Relaxed structures from a DFT study of S substituting for Al at the metastable form of the coincidence interface of IrAl(110) with O-terminated α-quartz SiO2(0001)

They can include metastable forms and reference structures, such as a clean host or a free molecule. Learned potentials proposed many of the starting structures, and made any amorphous part.

A periodic cell (Al62Ir63O72SSi30), relaxed in r2SCAN with the first 38 atoms held:
228
Lattice="0 8.4671 0 -14.9678 0 0 -0.5957 -0.9874 24.3808" pbc="T T T"
Al -13.239 5.797 0.033
Ir -11.657 3.868 0.146
Al -4.309 5.951 0.081
Ir -5.744 3.912 0.221
Ir -14.895 3.961 0.208
Ir -8.651 4.042 0.193
Ir -2.749 4.044 0.239
Ir -8.664 8.09 0.151
Ir -14.698 8.233 0.214
Ir -11.919 8.235 0.2
Ir -2.847 8.153 0.22
Ir -5.692 8.268 0.215
Si -12.256 1.557 21.5
Si -9.775 5.786 21.554
Si -14.774 5.717 21.72
Si -7.332 1.705 21.752
Si -2.222 1.683 21.795
Si -4.748 5.97 21.777
O -13.635 0.93 21.986
O -1.036 4.882 22.315
O -11.019 5.281 22.415
O -5.954 1.797 22.627
O -8.52 5.962 22.594
O -3.39 6.124 22.657
O -8.517 1.455 22.835
O -11.308 1.643 22.833
O -3.344 1.231 22.923
O -0.981 1.627 22.895
O -5.862 5.511 22.922
O -13.757 5.891 22.994
Al -14.227 0.885 23.607
Al -2.142 5.131 23.638
Al -4.931 0.855 23.801
Al -7.631 5.021 23.814
Al -10.921 5.033 24.148
Al -10.831 0.613 24.221
Al -1.972 0.691 24.34
Al -7.91 0.736 24.374
Al -13.24 3.765 2.089
Al -10.234 3.792 2.133
Ir -11.76 5.905 2.148
Al -10.264 8.017 2.076
Al -1.273 8.022 2.148
Ir -14.772 1.716 2.194
Ir -11.739 1.673 2.178
Ir -8.77 1.663 2.156
Ir -5.776 1.689 2.223
Ir -2.789 1.68 2.194
Al -7.258 3.802 2.179
Al -4.269 3.782 2.201
Al -1.305 3.816 2.229
Ir -14.75 5.909 2.18
Ir -8.772 5.918 2.183
Ir -5.78 5.913 2.205
Ir -2.773 5.939 2.24
Al -13.278 8.045 2.212
Al -7.256 8.011 2.172
Al -4.279 8.043 2.229
Al -13.255 1.693 4.235
Al -10.274 1.681 4.229
Al -13.271 5.918 4.22
Al -10.255 5.92 4.222
Al -7.263 1.682 4.264
Al -4.274 1.687 4.286
Al -1.289 1.692 4.251
Ir -14.751 3.798 4.298
Ir -11.76 3.805 4.258
Ir -8.762 3.782 4.279
Ir -5.77 3.801 4.326
Ir -2.788 3.804 4.322
Al -7.278 5.922 4.259
Al -4.275 5.926 4.272
Al -1.274 5.929 4.274
Ir -14.763 8.047 4.296
Ir -11.758 8.018 4.27
Ir -8.772 8.039 4.283
Ir -5.776 8.027 4.319
Ir -2.771 8.037 4.325
Ir -11.763 1.678 6.333
Ir -11.771 5.912 6.329
Ir -8.77 5.905 6.346
Ir -14.756 1.678 6.374
Ir -8.771 1.684 6.366
Ir -5.762 1.658 6.404
Ir -2.772 1.688 6.382
Al -13.264 3.8 6.388
Al -10.269 3.792 6.383
Al -7.254 3.796 6.422
Al -1.278 3.801 6.44
Ir -14.753 5.925 6.361
Ir -5.764 5.933 6.396
Ir -2.776 5.914 6.386
Al -13.267 8.036 6.419
Al -10.281 8.037 6.386
Al -7.271 8.038 6.437
Al -4.25 8.038 6.449
Al -4.273 3.8 6.464
Al -1.284 8.042 6.461
Ir -11.744 3.798 8.414
Al -10.291 5.94 8.412
Ir -8.805 8.048 8.447
Al -13.237 1.71 8.47
Al -10.307 1.683 8.487
Al -7.277 1.694 8.503
Al -1.281 1.684 8.538
Ir -14.741 3.815 8.463
Ir -8.754 3.825 8.487
Ir -5.788 3.81 8.466
Ir -2.732 3.806 8.493
Al -13.285 5.909 8.484
Al -7.273 5.939 8.473
Al -1.255 5.945 8.513
Ir -14.726 8.037 8.52
Ir -11.778 8.044 8.46
Ir -5.75 8.043 8.537
Ir -2.786 8.051 8.501
Al -4.203 1.713 8.568
Al -4.228 5.908 8.557
Ir -11.774 5.819 10.435
Ir -8.886 1.584 10.517
Ir -14.685 1.67 10.48
Ir -5.699 1.753 10.52
Ir -5.832 5.868 10.508
Ir -8.823 6.023 10.461
Al -7.31 -0.368 10.605
Ir -11.745 1.742 10.576
Al -10.297 3.852 10.643
Ir -14.727 5.916 10.57
Ir -2.671 6.052 10.556
Ir -2.744 1.537 10.699
Ir -13.259 -0.421 10.899
Ir -1.182 3.801 10.858
Ir -7.604 3.738 11.022
Al -4.379 7.861 11.145
Al -13.276 3.722 11.21
Al -10.497 7.874 11.197
Al -1.156 -0.389 11.317
S -5.377 3.826 11.518
Al -7.492 5.889 12.537
Al -10.181 1.632 12.608
Al -12.856 6.042 12.599
Al -4.311 1.544 12.651
Al -1.127 2.195 12.822
Al -1.976 5.22 12.795
O -4.846 -0.143 13.036
O -13.156 4.262 13.019
O -10.408 -0.105 13.053
O -1.029 0.249 13.101
O -7.768 4.235 13.124
O -2.298 3.715 13.722
O -6.943 6.86 13.808
O -14.83 2.482 13.996
O -9.66 2.544 13.951
O -1.993 6.473 14
O -12.181 6.654 14.052
O -4.437 2.342 14.153
Si -5.856 -0.554 14.303
Si -13.805 3.618 14.417
Si -8.603 3.65 14.409
Si -11.184 7.837 14.429
Si -1.323 7.846 14.482
Si -3.503 3.457 14.806
O -6.659 0.728 14.867
O -11.978 0.642 15.013
O -9.361 4.934 15.016
O -4.333 4.797 15.142
O -14.545 4.889 15.091
O -2.234 0.422 15.336
O -12.656 3.098 15.442
O -15.034 7.438 15.448
O -7.514 3.124 15.48
O -4.95 7.325 15.501
O -10.044 7.401 15.489
Si -6.97 1.733 16.093
O -2.776 2.921 16.14
Si -12.108 1.757 16.174
Si -9.532 6.034 16.181
Si -4.525 5.965 16.247
Si -14.584 6.062 16.198
Si -2.227 1.466 16.573
O -10.659 1.989 16.856
O -13.139 6.278 16.875
O -8.127 6.289 16.928
O -5.624 1.993 16.955
O -3.145 6.231 17.023
O -8.126 1.144 17.062
O -0.748 1.673 17.14
O -10.624 5.499 17.233
O -13.133 1.251 17.325
O -5.637 5.545 17.338
O -0.648 5.6 17.366
O -3.253 0.941 17.702
Si -9.52 1.39 17.842
Si -12.053 5.729 17.938
Si -7.088 5.71 18.017
Si -2.061 5.777 18.118
Si -14.502 1.413 18.16
Si -4.702 1.478 18.176
O -9.957 -0.04 18.458
O -12.499 4.305 18.547
O -7.554 4.265 18.559
O -5.413 0.225 18.874
O -2.542 4.427 18.875
O -14.839 0.075 19.005
O -9.322 2.43 19.066
O -11.916 6.814 19.123
O -14.408 2.651 19.192
O -4.507 2.681 19.237
O -1.945 6.925 19.241
O -7.03 6.7 19.301
Si -10.864 -0.571 19.691
Si -8.48 3.632 19.721
Si -13.36 3.733 19.785
Si -3.55 3.763 19.944
Si -6.248 -0.549 19.996
Si -0.969 -0.529 20.02
O -11.629 0.689 20.307
O -9.444 4.744 20.354
O -14.157 4.961 20.448
O -1.937 0.614 20.647
O -4.521 4.858 20.638
O -7.268 0.454 20.727
O -12.426 3.051 20.899
O -7.535 3.066 20.916
O -9.978 7.229 20.853
O -2.675 3.048 21.109
O -5.205 7.357 21.113
O -15.213 7.188 21.237

A periodic cell (Al62Ir63O72SSi30), relaxed in r2SCAN with the first 38 atoms held:
228
Lattice="0 8.4671 0 -14.9678 0 0 -0.5957 -0.9874 24.3808" pbc="T T T"
Al -13.239 5.797 0.033
Ir -11.657 3.868 0.146
Al -4.309 5.951 0.081
Ir -5.744 3.912 0.221
Ir -14.895 3.961 0.208
Ir -8.651 4.042 0.193
Ir -2.749 4.044 0.239
Ir -8.664 8.09 0.151
Ir -14.698 8.233 0.214
Ir -11.919 8.235 0.2
Ir -2.847 8.153 0.22
Ir -5.692 8.268 0.215
Si -12.256 1.557 21.5
Si -9.775 5.786 21.554
Si -14.774 5.717 21.72
Si -7.332 1.705 21.752
Si -2.222 1.683 21.795
Si -4.748 5.97 21.777
O -13.635 0.93 21.986
O -1.036 4.882 22.315
O -11.019 5.281 22.415
O -5.954 1.797 22.627
O -8.52 5.962 22.594
O -3.39 6.124 22.657
O -8.517 1.455 22.835
O -11.308 1.643 22.833
O -3.344 1.231 22.923
O -0.981 1.627 22.895
O -5.862 5.511 22.922
O -13.757 5.891 22.994
Al -14.227 0.885 23.607
Al -2.142 5.131 23.638
Al -4.931 0.855 23.801
Al -7.631 5.021 23.814
Al -10.921 5.033 24.148
Al -10.831 0.613 24.221
Al -1.972 0.691 24.34
Al -7.91 0.736 24.374
Al -13.238 3.762 2.093
Al -10.237 3.79 2.137
Al -10.266 8.013 2.076
Ir -14.767 1.711 2.206
Ir -11.742 1.671 2.185
Ir -8.773 1.66 2.155
Ir -5.772 1.687 2.216
Ir -2.781 1.678 2.198
Al -7.259 3.8 2.176
Al -4.267 3.781 2.199
Al -1.296 3.813 2.232
Ir -14.742 5.905 2.193
Ir -11.761 5.898 2.159
Ir -8.777 5.916 2.184
Ir -5.779 5.913 2.2
Ir -2.764 5.936 2.244
Al -13.276 8.04 2.216
Al -7.257 8.008 2.169
Al -4.273 8.041 2.227
Al -1.267 8.019 2.151
Al -10.275 1.677 4.228
Al -7.262 1.681 4.248
Al -13.263 5.914 4.243
Al -10.256 5.914 4.233
Al -7.28 5.916 4.25
Al -13.249 1.686 4.252
Al -4.27 1.685 4.281
Al -1.282 1.687 4.262
Ir -14.737 3.793 4.316
Ir -11.761 3.799 4.281
Ir -8.766 3.778 4.279
Ir -5.773 3.798 4.312
Ir -2.779 3.802 4.321
Al -4.272 5.923 4.266
Al -1.258 5.924 4.287
Ir -14.756 8.038 4.317
Ir -11.756 8.013 4.279
Ir -8.771 8.035 4.281
Ir -5.774 8.025 4.31
Ir -2.761 8.033 4.329
Ir -8.764 5.897 6.344
Ir -14.744 1.672 6.394
Ir -11.749 1.662 6.351
Ir -8.77 1.679 6.356
Ir -5.77 1.675 6.379
Ir -2.767 1.686 6.39
Al -13.24 3.799 6.439
Al -10.268 3.793 6.399
Al -7.272 3.793 6.428
Al -4.28 3.794 6.436
Al -1.256 3.796 6.423
Ir -14.736 5.918 6.407
Ir -11.767 5.916 6.36
Ir -5.767 5.91 6.375
Ir -2.763 5.91 6.387
Al -13.254 8.027 6.445
Al -10.272 8.024 6.389
Al -7.27 8.029 6.418
Al -4.25 8.037 6.426
Al -1.272 8.039 6.479
Ir -11.712 3.785 8.446
Al -10.247 5.913 8.417
Ir -8.791 8.012 8.439
Al -13.224 1.715 8.479
Al -10.231 1.688 8.478
Al -7.288 1.68 8.483
Al -4.261 1.682 8.54
Ir -14.763 3.792 8.497
Ir -8.736 3.816 8.511
Ir -5.785 3.809 8.504
Ir -2.762 3.798 8.477
Al -7.279 5.928 8.498
Al -4.245 5.932 8.489
Al -1.269 5.948 8.53
Ir -11.756 8.037 8.491
Ir -5.76 8.042 8.455
Ir -14.716 8.064 8.544
Ir -2.788 8.052 8.503
Al -1.313 1.673 8.575
Al -13.243 5.889 8.593
Ir -8.791 1.573 10.472
Ir -5.774 1.653 10.513
Ir -11.749 1.816 10.515
Ir -11.537 5.697 10.531
Ir -8.822 5.981 10.516
Ir -5.768 5.951 10.473
Al -7.276 -0.428 10.62
Ir -14.624 1.654 10.555
Ir -14.84 5.977 10.597
Ir -2.768 6.032 10.563
Ir -2.87 1.599 10.686
Al -4.226 3.877 10.657
Ir -7.375 3.761 10.858
Ir -1.257 3.787 10.885
Ir -13.077 7.827 10.911
Al -13.396 3.852 11.116
Al -1.274 -0.356 11.329
Al -4.385 7.861 11.333
Al -10.307 -0.394 11.372
Al -10.082 3.621 11.527
S -13.092 1.114 12.226
Al -7.065 5.782 12.51
Al -4.598 1.637 12.64
Al -12.686 5.982 12.684
Al -1.943 5.259 12.795
Al -1.182 2.248 12.866
O -13.199 4.246 12.982
O -10.296 -0.224 13.089
O -1.086 0.297 13.101
O -7.388 4.152 13.08
O -4.772 -0.098 13.152
O -9.803 3.229 13.227
O -2.336 3.755 13.718
O -6.798 6.789 13.846
O -1.991 6.508 13.996
O -14.92 2.541 14.074
O -4.589 2.542 14.078
Si -8.607 3.79 14.14
O -12.085 6.606 14.146
Si -5.816 -0.555 14.377
Si -13.828 3.642 14.42
Si -11.083 7.848 14.426
Si -1.338 -0.585 14.493
O -6.683 0.711 14.849
Si -3.567 3.539 14.783
O -9.163 5.117 14.879
O -11.975 0.603 15.015
O -4.328 4.91 15.145
O -14.521 4.951 15.067
O -2.261 0.451 15.335
O -7.872 2.944 15.307
O -12.668 3.09 15.404
O -15.046 7.48 15.458
O -4.94 7.412 15.633
O -10.009 7.479 15.591
Si -7.109 1.724 16.029
Si -12.142 1.734 16.139
O -2.867 2.937 16.102
Si -9.476 6.067 16.143
Si -14.566 6.102 16.197
Si -4.515 6.017 16.309
Si -2.313 1.493 16.571
O -10.714 1.98 16.864
O -5.774 2.082 16.907
O -13.126 6.295 16.882
O -8.112 6.3 16.977
O -8.176 1.108 17.068
O -10.608 5.425 17.117
O -3.126 6.256 17.066
O -0.864 1.704 17.211
O -13.222 1.27 17.262
O -5.62 5.539 17.381
O -0.632 5.609 17.355
O -3.399 0.964 17.634
Si -9.564 1.388 17.838
Si -12.004 5.698 17.884
Si -7.079 5.703 18.049
Si -4.831 1.541 18.115
Si -2.033 5.774 18.135
Si -14.552 1.437 18.151
O -9.963 -0.035 18.482
O -12.484 4.293 18.521
O -7.55 4.25 18.561
O -5.52 0.294 18.855
O -2.527 4.418 18.876
O -14.839 0.092 19.005
O -9.351 2.441 19.053
O -11.846 6.756 19.093
O -14.414 2.671 19.184
O -4.558 2.736 19.175
O -7.016 6.675 19.345
O -1.915 6.909 19.269
Si -10.864 -0.587 19.698
Si -8.492 3.625 19.712
Si -13.347 3.741 19.767
Si -3.569 3.762 19.92
Si -6.256 -0.542 20.004
Si -0.951 -0.524 20.031
O -11.66 0.654 20.314
O -9.441 4.746 20.354
O -14.14 4.964 20.451
O -4.52 4.861 20.638
O -1.93 0.608 20.655
O -7.284 0.426 20.769
O -12.417 3.044 20.881
O -7.543 3.053 20.904
O -9.979 7.235 20.875
O -2.709 3.025 21.087
O -5.179 7.366 21.097
O -15.194 7.197 21.25

A periodic cell (Al63Ir63O72Si30), relaxed in r2SCAN with the first 38 atoms held:
228
Lattice="0 8.4671 0 -14.9678 0 0 -0.5957 -0.9874 24.3808" pbc="T T T"
Al -13.239 5.797 0.033
Ir -11.657 3.868 0.146
Al -4.309 5.951 0.081
Ir -5.744 3.912 0.221
Ir -14.895 3.961 0.208
Ir -8.651 4.042 0.193
Ir -2.749 4.044 0.239
Ir -8.664 8.09 0.151
Ir -14.698 8.233 0.214
Ir -11.919 8.235 0.2
Ir -2.847 8.153 0.22
Ir -5.692 8.268 0.215
Si -12.256 1.557 21.5
Si -9.775 5.786 21.554
Si -14.774 5.717 21.72
Si -7.332 1.705 21.752
Si -2.222 1.683 21.795
Si -4.748 5.97 21.777
O -13.635 0.93 21.986
O -1.036 4.882 22.315
O -11.019 5.281 22.415
O -5.954 1.797 22.627
O -8.52 5.962 22.594
O -3.39 6.124 22.657
O -8.517 1.455 22.835
O -11.308 1.643 22.833
O -3.344 1.231 22.923
O -0.981 1.627 22.895
O -5.862 5.511 22.922
O -13.757 5.891 22.994
Al -14.227 0.885 23.607
Al -2.142 5.131 23.638
Al -4.931 0.855 23.801
Al -7.631 5.021 23.814
Al -10.921 5.033 24.148
Al -10.831 0.613 24.221
Al -1.972 0.691 24.34
Al -7.91 0.736 24.374
Al -13.237 3.768 2.095
Al -10.237 3.794 2.139
Al -10.266 8.019 2.079
Ir -14.766 1.717 2.207
Ir -11.741 1.676 2.188
Ir -8.772 1.664 2.16
Ir -5.774 1.691 2.221
Ir -2.781 1.683 2.199
Al -7.26 3.805 2.18
Al -4.268 3.786 2.203
Al -1.297 3.82 2.233
Ir -14.742 5.912 2.191
Ir -11.76 5.905 2.16
Ir -8.776 5.921 2.188
Ir -5.779 5.919 2.203
Ir -2.765 5.942 2.246
Al -13.275 8.048 2.219
Al -7.258 8.014 2.173
Al -4.274 8.047 2.231
Al -1.267 8.026 2.153
Al -10.277 1.688 4.239
Al -13.265 5.925 4.243
Al -10.257 5.924 4.237
Al -13.249 1.698 4.259
Al -7.267 1.69 4.261
Al -4.269 1.694 4.286
Al -1.279 1.699 4.267
Ir -14.736 3.805 4.314
Ir -11.76 3.809 4.281
Ir -8.767 3.786 4.286
Ir -5.774 3.806 4.317
Ir -2.779 3.812 4.323
Al -7.279 5.925 4.255
Al -4.273 5.932 4.272
Al -1.257 5.936 4.287
Ir -11.756 8.025 4.285
Ir -8.773 8.044 4.29
Ir -5.775 8.035 4.316
Ir -2.761 8.044 4.332
Ir -14.754 8.053 4.317
Ir -14.74 1.693 6.403
Ir -11.754 1.684 6.368
Ir -8.78 1.694 6.378
Ir -5.772 1.688 6.387
Ir -2.767 1.702 6.394
Al -13.241 3.815 6.443
Al -10.274 3.804 6.409
Al -7.275 3.805 6.439
Al -4.281 3.809 6.439
Al -1.248 3.813 6.426
Ir -14.734 5.935 6.401
Ir -11.764 5.929 6.357
Ir -8.764 5.91 6.352
Ir -5.77 5.924 6.383
Ir -2.761 5.922 6.389
Al -10.278 8.044 6.403
Al -7.274 8.044 6.428
Al -4.248 8.051 6.432
Al -13.254 8.047 6.455
Al -1.264 8.056 6.484
Al -10.25 5.929 8.408
Al -13.213 1.723 8.525
Al -10.284 1.707 8.534
Al -7.296 1.697 8.493
Al -4.26 1.697 8.544
Ir -14.75 3.83 8.499
Ir -11.73 3.823 8.465
Ir -8.748 3.828 8.525
Ir -5.783 3.827 8.511
Ir -2.755 3.812 8.478
Al -7.288 5.943 8.512
Al -4.237 5.948 8.489
Al -1.261 5.969 8.538
Ir -8.794 8.035 8.452
Ir -14.703 8.069 8.548
Ir -11.749 8.051 8.498
Ir -5.761 8.058 8.463
Ir -2.784 8.072 8.504
Al -1.28 1.687 8.57
Al -13.243 5.931 8.589
Ir -8.814 1.604 10.487
Ir -14.689 1.721 10.541
Ir -5.777 1.686 10.514
Ir -11.553 5.84 10.505
Ir -8.86 6.007 10.522
Ir -5.761 5.965 10.473
Al -7.282 -0.403 10.615
Ir -11.768 1.86 10.614
Ir -14.79 5.988 10.592
Ir -2.762 6.075 10.563
Ir -2.843 1.6 10.676
Al -4.194 3.892 10.656
Ir -7.392 3.793 10.853
Ir -1.255 3.829 10.867
Ir -13.157 -0.434 11.024
Al -13.274 3.888 11.047
Al -1.124 -0.329 11.315
Al -4.379 7.897 11.296
Al -10.448 -0.324 11.367
Al -10.108 3.641 11.57
Al -7.08 5.828 12.492
Al -4.535 1.661 12.604
Al -12.788 6.181 12.614
Al -13.151 1.249 12.749
Al -1.095 2.23 12.767
Al -1.853 5.223 12.774
O -13.13 4.411 12.971
O -10.189 -0.282 13.094
O -4.745 -0.066 13.13
O -7.384 4.215 13.114
O -1.056 0.332 13.172
O -9.807 3.288 13.284
O -14.375 2.332 13.768
O -2.072 3.669 13.802
O -6.831 6.876 13.808
O -4.445 2.581 14.028
O -1.98 6.475 13.968
O -12.149 6.669 14.14
Si -8.599 3.867 14.169
Si -5.803 -0.51 14.337
Si -13.652 3.715 14.352
Si -11.09 7.857 14.355
Si -1.346 7.84 14.498
O -12.068 0.776 14.65
O -6.622 0.789 14.824
Si -3.411 3.518 14.782
O -9.162 5.218 14.883
O -14.606 4.778 15.083
O -4.154 4.907 15.124
O -7.874 3.008 15.345
O -2.264 0.35 15.404
O -12.53 3.199 15.393
O -15.019 7.389 15.405
O -4.934 7.394 15.573
O -10.158 7.555 15.649
Si -12.12 1.754 16.017
Si -7.081 1.773 16.016
O -2.822 2.88 16.133
Si -14.606 6.005 16.169
Si -9.511 6.145 16.151
Si -4.507 6.007 16.262
Si -2.312 1.425 16.608
O -10.681 1.826 16.715
O -13.16 6.183 16.84
O -5.751 2.115 16.906
O -8.139 1.099 17.034
O -8.154 6.398 16.988
O -13.221 1.239 17.09
O -10.612 5.442 17.111
O -3.189 6.29 17.127
O -0.838 1.636 17.193
O -5.681 5.504 17.25
O -0.694 5.569 17.314
O -3.403 0.945 17.679
Si -9.538 1.364 17.784
Si -12.009 5.702 17.874
Si -7.095 5.726 18
Si -14.494 1.407 18.094
Si -4.835 1.558 18.126
Si -2.059 5.793 18.145
O -9.926 -0.028 18.489
O -7.585 4.28 18.515
O -12.42 4.306 18.561
O -5.551 0.33 18.863
O -9.399 2.491 18.939
O -2.525 4.443 18.905
O -14.754 0.087 18.994
O -11.883 6.828 19.023
O -14.326 2.66 19.09
O -4.555 2.755 19.173
O -1.864 6.95 19.238
O -6.967 6.668 19.312
Si -10.867 -0.571 19.68
Si -8.515 3.629 19.665
Si -13.327 3.742 19.769
Si -3.571 3.77 19.934
Si -6.253 -0.541 20.007
Si -0.896 -0.5 20.018
O -11.654 0.678 20.294
O -9.444 4.74 20.352
O -14.163 4.944 20.439
O -1.873 0.641 20.633
O -4.533 4.86 20.639
O -7.289 0.397 20.794
O -7.565 3.007 20.833
O -12.424 3.048 20.898
O -10.005 7.22 20.851
O -2.715 3.026 21.092
O -5.162 7.367 21.085
O -15.166 7.199 21.235

A periodic cell (Al62Ir63O72SSi30), relaxed in r2SCAN with the first 38 atoms held:
228
Lattice="0 8.4671 0 -14.9678 0 0 -0.5957 -0.9874 24.3808" pbc="T T T"
Al -13.239 5.797 0.033
Ir -11.657 3.868 0.146
Al -4.309 5.951 0.081
Ir -5.744 3.912 0.221
Ir -14.895 3.961 0.208
Ir -8.651 4.042 0.193
Ir -2.749 4.044 0.239
Ir -8.664 8.09 0.151
Ir -14.698 8.233 0.214
Ir -11.919 8.235 0.2
Ir -2.847 8.153 0.22
Ir -5.692 8.268 0.215
Si -12.256 1.557 21.5
Si -9.775 5.786 21.554
Si -14.774 5.717 21.72
Si -7.332 1.705 21.752
Si -2.222 1.683 21.795
Si -4.748 5.97 21.777
O -13.635 0.93 21.986
O -1.036 4.882 22.315
O -11.019 5.281 22.415
O -5.954 1.797 22.627
O -8.52 5.962 22.594
O -3.39 6.124 22.657
O -8.517 1.455 22.835
O -11.308 1.643 22.833
O -3.344 1.231 22.923
O -0.981 1.627 22.895
O -5.862 5.511 22.922
O -13.757 5.891 22.994
Al -14.227 0.885 23.607
Al -2.142 5.131 23.638
Al -4.931 0.855 23.801
Al -7.631 5.021 23.814
Al -10.921 5.033 24.148
Al -10.831 0.613 24.221
Al -1.972 0.691 24.34
Al -7.91 0.736 24.374
Ir -8.777 1.655 2.15
Al -13.241 3.753 2.092
Al -10.243 3.781 2.133
Al -10.269 8.007 2.072
Ir -14.769 1.701 2.208
Ir -11.747 1.662 2.184
Ir -5.771 1.679 2.212
Ir -2.777 1.669 2.198
Al -7.26 3.792 2.171
Al -4.261 3.77 2.194
Al -1.294 3.802 2.231
Ir -14.744 5.899 2.192
Ir -11.766 5.893 2.155
Ir -8.78 5.91 2.173
Ir -5.775 5.906 2.193
Ir -2.761 5.927 2.241
Al -13.281 8.032 2.215
Al -7.254 8.001 2.162
Al -4.27 8.033 2.225
Al -1.268 8.01 2.15
Al -10.286 1.668 4.231
Al -7.266 1.67 4.239
Al -13.27 5.897 4.241
Al -10.262 5.902 4.221
Al -7.28 5.906 4.228
Al -13.254 1.677 4.258
Al -4.262 1.671 4.273
Al -1.278 1.674 4.272
Ir -14.741 3.778 4.316
Ir -11.767 3.786 4.272
Ir -8.771 3.768 4.264
Ir -5.767 3.786 4.295
Ir -2.776 3.786 4.318
Al -4.266 5.91 4.257
Al -1.259 5.909 4.286
Ir -14.76 8.026 4.319
Ir -11.763 8.001 4.274
Ir -8.773 8.026 4.262
Ir -5.77 8.014 4.301
Ir -2.759 8.019 4.329
Ir -8.773 1.671 6.339
Ir -11.765 5.889 6.344
Ir -8.757 5.881 6.316
Ir -14.745 1.66 6.414
Ir -11.765 1.656 6.362
Ir -5.762 1.658 6.363
Ir -2.768 1.668 6.393
Al -13.252 3.774 6.445
Al -10.28 3.77 6.393
Al -7.255 3.774 6.374
Al -4.278 3.774 6.425
Al -1.248 3.772 6.439
Ir -14.743 5.887 6.401
Ir -5.768 5.894 6.352
Ir -2.765 5.882 6.382
Al -13.265 8.011 6.429
Al -10.255 8.018 6.352
Al -7.27 8.018 6.393
Al -4.241 8.017 6.426
Al -1.282 8.017 6.494
Al -7.275 1.65 8.444
Al -10.223 5.897 8.379
Ir -11.72 8.005 8.401
Ir -8.78 8.025 8.403
Ir -5.769 8.021 8.44
Al -10.283 1.661 8.499
Al -4.276 1.662 8.541
Ir -14.748 3.776 8.543
Ir -11.723 3.778 8.477
Ir -8.717 3.789 8.453
Ir -5.812 3.787 8.497
Ir -2.764 3.775 8.459
Al -7.267 5.925 8.462
Al -4.288 5.897 8.459
Ir -14.707 8.001 8.502
Ir -2.823 8.011 8.513
Al -1.314 1.62 8.579
Al -13.256 1.665 8.592
Al -13.29 5.883 8.575
Al -1.292 5.931 8.555
Ir -11.618 5.83 10.419
Ir -8.803 1.566 10.489
Ir -5.823 1.637 10.508
Ir -5.8 5.935 10.478
Ir -2.891 5.932 10.515
Ir -8.767 6.024 10.464
Al -7.263 -0.415 10.622
Ir -14.859 1.557 10.575
Ir -2.944 1.623 10.631
Ir -11.672 1.773 10.61
Al -4.263 3.816 10.643
Ir -14.868 6.001 10.621
Al -10.065 3.833 10.664
Ir -12.948 -0.418 10.862
Ir -7.318 3.759 10.878
Ir -1.291 3.77 10.904
Al -13.39 3.74 11.128
Al -4.376 7.845 11.314
Al -10.29 7.895 11.257
S -14.931 -0.429 11.802
Al -7.262 5.783 12.502
Al -4.57 1.613 12.62
Al -10.028 1.695 12.614
Al -12.671 6.078 12.578
Al -1.96 5.368 12.777
O -13.048 4.336 12.939
O -10.297 -0.029 13.075
Al -1.161 2.431 13.051
O -7.553 4.161 13.132
O -4.831 -0.093 13.152
O -1.655 0.865 13.64
O -2.228 3.873 13.804
O -6.957 6.892 13.764
O -2.075 6.69 13.874
O -14.663 2.597 13.964
O -9.568 2.624 13.958
O -4.543 2.643 13.961
O -12.075 6.717 14.046
Si -11.116 -0.537 14.434
Si -5.909 -0.532 14.352
Si -8.483 3.716 14.401
Si -13.678 3.751 14.382
Si -1.545 -0.437 14.593
Si -3.511 3.528 14.787
O -6.688 0.786 14.875
O -9.249 5.033 14.947
O -11.936 0.735 14.982
O -14.458 5.036 14.982
O -4.247 4.884 15.224
O -15.1 7.551 15.339
O -12.554 3.226 15.433
O -9.997 7.489 15.507
O -7.49 3.184 15.562
O -5.087 7.339 15.598
O -2.446 0.063 15.856
O -2.877 2.754 16.035
Si -6.972 1.769 16.133
Si -9.558 6.07 16.146
Si -14.666 6.183 16.108
Si -12.09 1.842 16.155
Si -4.607 5.995 16.333
Si -2.309 1.409 16.718
O -10.656 2.02 16.882
O -13.278 6.374 16.915
O -5.603 1.98 16.974
O -8.233 6.306 17.028
O -8.123 1.175 17.102
O -0.788 1.729 17.123
O -10.758 5.51 17.064
O -0.814 5.633 17.168
O -3.338 6.308 17.245
O -13.167 1.334 17.259
O -5.761 5.462 17.316
Si -9.532 1.393 17.864
Si -12.129 5.761 17.876
O -3.231 1.148 18.01
Si -14.528 1.452 18.123
Si -7.164 5.682 18.053
Si -2.111 5.777 18.12
Si -4.767 1.535 18.282
O -9.972 -0.046 18.448
O -12.543 4.33 18.504
O -7.623 4.229 18.568
O -2.56 4.378 18.836
O -5.468 0.232 18.895
O -14.849 0.104 18.97
O -9.36 2.39 19.127
O -11.907 6.801 19.09
O -14.421 2.664 19.185
O -4.687 2.757 19.336
O -7.034 6.658 19.346
O -1.857 6.856 19.285
Si -10.872 -0.583 19.681
Si -8.518 3.605 19.749
Si -13.361 3.739 19.765
Si -3.578 3.764 19.935
Si -6.274 -0.565 20.021
Si -0.931 -0.526 20.024
O -11.641 0.664 20.316
O -9.472 4.729 20.366
O -14.153 4.955 20.454
O -4.491 4.907 20.62
O -7.296 0.442 20.744
O -1.917 0.59 20.673
O -9.979 7.22 20.841
O -12.415 3.041 20.865
O -7.544 3.072 20.933
O -2.693 3.03 21.084
O -5.218 7.368 21.139
O -15.157 7.205 21.242
